Relaxed surfaces of NiIrGe2 (P21/c)

Miller indices refer to the conventional cell with roughly a = 7.1 Å, b = 5.3 Å, c = 7.0 Å, beta = 119.5°. A slab's termination, or an adsorbate's site, needn't be the most stable one. Unless it was free, the lattice is the bulk crystal's, which may come from another functional.

A (100) slab (16 Ge, 8 Ir and 8 Ni atoms), relaxed in r2SCAN+rVV10:
32
Lattice="5.3413 0 0 0 7.0353 0 0 0 25.6135" pbc="T T F"
Ge 4.402 0.964 7.349
Ge 3.61 4.482 7.349
Ir 2.672 2.404 8.104
Ir 5.34 5.922 8.104
Ni 5.326 2.986 8.343
Ni 2.686 6.504 8.343
Ge 1.04 0.948 9.167
Ge 1.63 4.466 9.167
Ge 3.74 2.701 10.264
Ge 4.272 6.219 10.264
Ni 2.64 0.681 11.147
Ni 0.031 4.199 11.147
Ir 5.33 1.177 11.388
Ir 2.682 4.695 11.388
Ge 1.678 2.653 12.308
Ge 0.993 6.171 12.308
Ge 3.663 0.964 13.305
Ge 4.349 4.482 13.305
Ir 0.011 2.44 14.225
Ir 2.659 5.958 14.225
Ni 2.701 2.936 14.466
Ni 5.311 6.454 14.466
Ge 1.601 0.916 15.349
Ge 1.069 4.434 15.349
Ge 4.301 2.669 16.446
Ge 3.711 6.187 16.446
Ni 0.016 0.631 17.27
Ni 2.655 4.149 17.27
Ir 2.669 1.213 17.509
Ir 0.002 4.731 17.509
Ge 0.939 2.653 18.264
Ge 1.732 6.171 18.264

A (100) slab (16 Ge, 8 Ir and 8 Ni atoms), relaxed in r2SCAN+rVV10:
32
Lattice="5.3413 0 0 0 7.0353 0 0 0 25.5612" pbc="T T F"
Ge 4.366 2.635 7.329
Ge 3.646 6.152 7.329
Ni 0.047 0.59 8.165
Ni 2.623 4.107 8.165
Ir 2.743 1.138 8.287
Ir 5.269 4.656 8.287
Ge 1.012 2.606 9.145
Ge 1.659 6.124 9.145
Ge 4.318 0.925 10.233
Ge 3.694 4.442 10.233
Ir 2.651 2.417 11.113
Ir 0.02 5.934 11.113
Ni 5.329 2.92 11.363
Ni 2.683 6.438 11.363
Ge 1.058 0.898 12.267
Ge 1.612 4.415 12.267
Ge 3.729 2.686 13.294
Ge 4.283 6.204 13.294
Ni 2.658 0.664 14.198
Ni 0.013 4.181 14.198
Ir 5.321 1.167 14.448
Ir 2.691 4.685 14.448
Ge 1.648 2.659 15.329
Ge 1.023 6.177 15.329
Ge 3.682 0.978 16.417
Ge 4.33 4.496 16.417
Ir 0.072 2.446 17.274
Ir 2.598 5.964 17.274
Ni 2.718 2.995 17.396
Ni 5.294 6.512 17.396
Ge 1.696 0.949 18.232
Ge 0.975 4.467 18.232

A (10-1) slab (16 Ge, 8 Ir and 8 Ni atoms), relaxed in r2SCAN+rVV10:
32
Lattice="5.3413 0 0 0 7.097 0 0 0 25.4564" pbc="T T F"
Ge 4.4 3.556 7.213
Ge 3.71 7.095 7.4
Ir 2.666 2.085 8.083
Ni 0.026 5.562 8.118
Ni 5.301 1.531 8.276
Ir 2.735 5.04 8.312
Ge 1.577 0.01 9.04
Ge 0.982 3.554 9.099
Ge 3.673 1.788 10.229
Ge 4.238 5.307 10.23
Ir 0.024 0.248 11.035
Ni 2.645 3.778 11.107
Ni 2.688 6.891 11.315
Ir 5.331 3.313 11.356
Ge 1.663 1.781 12.21
Ge 1.072 5.359 12.183
Ge 4.334 0.036 13.247
Ge 3.742 3.555 13.273
Ni 0.017 2.023 14.142
Ir 2.66 5.601 14.1
Ni 5.316 5.136 14.349
Ir 2.695 1.569 14.422
Ge 1.002 0.029 15.227
Ge 1.567 3.607 15.226
Ge 4.248 1.807 16.416
Ge 3.653 5.36 16.357
Ir 0.064 3.874 17.144
Ni 2.63 0.286 17.181
Ni 2.697 3.352 17.338
Ir 5.336 6.829 17.373
Ge 1.039 1.819 18.056
Ge 1.73 5.358 18.244

A (110) slab (24 Ge, 12 Ir and 12 Ni atoms), relaxed in r2SCAN+rVV10:
48
Lattice="7.0353 0 0 3.5509 8.1418 0 0 0 25.5381" pbc="T T F"
Ge 7.983 3.776 7.23
Ge 4.448 3.164 7.599
Ge 4.416 0.361 7.661
Ir 2.342 1.801 7.672
Ni 4.021 5.752 7.944
Ni 6.524 2.033 7.969
Ir 8.2 6.049 7.955
Ge 4.423 8.073 8.099
Ge 6.11 5.955 9.064
Ir 9.468 8.028 9.605
Ni 2.967 0.061 9.748
Ni 7.679 3.975 9.693
Ge 2.594 5.498 9.796
Ge 2.699 2.608 9.879
Ir 4.695 4.131 9.88
Ge 6.205 2.21 10.325
Ge 0.907 0.073 11.085
Ge 7.954 7.85 11.609
Ni 4.189 2.179 11.709
Ir 5.932 6.295 11.654
Ir 1.193 2.399 11.841
Ge 7.973 4.952 11.854
Ni 2.927 6.546 11.934
Ge 4.46 4.503 12.35
Ge 6.192 2.402 13.188
Ni 0.69 0.358 13.604
Ge 2.68 1.953 13.684
Ir 2.425 4.506 13.697
Ni 6.464 4.726 13.829
Ir 4.721 0.609 13.884
Ge 6.25 7.197 13.929
Ge 9.746 6.832 14.453
Ge 4.447 4.695 15.213
Ge 1.023 1.407 15.742
Ir 5.958 2.774 15.658
Ge 7.954 4.297 15.659
Ni 2.974 2.93 15.846
Ni 7.685 6.843 15.79
Ir 4.735 7.019 15.933
Ge 4.543 0.95 16.474
Ge 9.78 6.973 17.439
Ir 2.452 0.856 17.583
Ni 6.631 1.153 17.594
Ni 4.129 4.871 17.569
Ge 6.205 3.741 17.939
Ir 8.311 5.104 17.866
Ge 6.237 6.543 17.877
Ge 2.669 3.129 18.308

A (100) slab (16 Ge, 8 Ir and 8 Ni atoms), relaxed in RPBE:
32
Lattice="5.425 0 0 0 7.1707 0 0 0 25.8816" pbc="T T F"
Ge 4.458 0.948 7.344
Ge 3.68 4.534 7.344
Ir 2.716 2.431 8.138
Ir 5.421 6.017 8.138
Ni 5.416 3.009 8.345
Ni 2.722 6.595 8.345
Ge 1.061 0.942 9.226
Ge 1.651 4.527 9.226
Ge 3.81 2.7 10.33
Ge 4.328 6.286 10.33
Ni 2.679 0.646 11.251
Ni 0.034 4.231 11.251
Ir 5.411 1.138 11.487
Ir 2.727 4.723 11.487
Ge 1.689 2.655 12.431
Ge 1.024 6.241 12.431
Ge 3.736 0.912 13.45
Ge 4.401 4.497 13.45
Ir 0.014 2.429 14.394
Ir 2.698 6.015 14.394
Ni 2.746 2.921 14.631
Ni 5.391 6.507 14.631
Ge 1.615 0.867 15.552
Ge 1.097 4.452 15.552
Ge 4.364 2.625 16.656
Ge 3.774 6.211 16.656
Ni 0.009 0.558 17.537
Ni 2.703 4.143 17.537
Ir 2.709 1.136 17.744
Ir 0.004 4.721 17.744
Ge 0.967 2.619 18.537
Ge 1.745 6.204 18.537

A (100) slab with H added as an adsorbate (16 Ge, 1 H, 8 Ir and 8 Ni atoms), relaxed in RPBE with the first 22 atoms held:
33
Lattice="5.425 0 0 0 7.1707 0 0 0 25.8816" pbc="T T F"
Ge 4.458 0.948 6.094
Ge 3.68 4.534 6.094
Ir 2.716 2.431 6.888
Ir 5.421 6.017 6.888
Ni 5.416 3.009 7.095
Ni 2.722 6.595 7.095
Ge 1.061 0.942 7.976
Ge 1.651 4.527 7.976
Ge 3.81 2.7 9.08
Ge 4.328 6.286 9.08
Ni 2.679 0.646 10.001
Ni 0.034 4.231 10.001
Ir 5.411 1.138 10.237
Ir 2.727 4.723 10.237
Ge 1.689 2.655 11.181
Ge 1.024 6.241 11.181
Ge 3.736 0.912 12.2
Ge 4.401 4.497 12.2
Ir 0.014 2.429 13.144
Ir 2.698 6.015 13.144
Ni 2.746 2.921 13.381
Ni 5.391 6.507 13.381
Ge 1.102 4.452 14.296
Ge 1.602 0.869 14.358
Ge 4.335 2.637 15.373
Ge 3.81 6.219 15.382
Ni 2.724 4.178 16.265
Ni 0.032 0.595 16.391
Ir 0.01 4.686 16.492
Ir 2.756 1.094 16.637
Ge 1.06 2.657 17.348
Ge 1.743 6.169 17.322
H 4.183 1.008 17.584

A (100) slab with H added as an adsorbate (16 Ge, 1 H, 8 Ir and 8 Ni atoms), relaxed in RPBE with the first 22 atoms held:
33
Lattice="5.425 0 0 0 7.1707 0 0 0 25.8816" pbc="T T F"
Ge 4.458 0.948 6.094
Ge 3.68 4.534 6.094
Ir 2.716 2.431 6.888
Ir 5.421 6.017 6.888
Ni 5.416 3.009 7.095
Ni 2.722 6.595 7.095
Ge 1.061 0.942 7.976
Ge 1.651 4.527 7.976
Ge 3.81 2.7 9.08
Ge 4.328 6.286 9.08
Ni 2.679 0.646 10.001
Ni 0.034 4.231 10.001
Ir 5.411 1.138 10.237
Ir 2.727 4.723 10.237
Ge 1.689 2.655 11.181
Ge 1.024 6.241 11.181
Ge 3.736 0.912 12.2
Ge 4.401 4.497 12.2
Ir 0.014 2.429 13.144
Ir 2.698 6.015 13.144
Ni 2.746 2.921 13.381
Ni 5.391 6.507 13.381
Ge 1.617 0.868 14.264
Ge 1.096 4.451 14.267
Ge 4.408 2.659 15.444
Ge 3.749 6.237 15.418
Ni 0.02 0.565 16.196
Ni 2.686 4.145 16.267
Ir 2.702 1.195 16.426
Ir 0.019 4.77 16.416
Ge 1.748 6.252 17.25
Ge 0.959 2.641 17.362
H 0.607 2.536 18.883
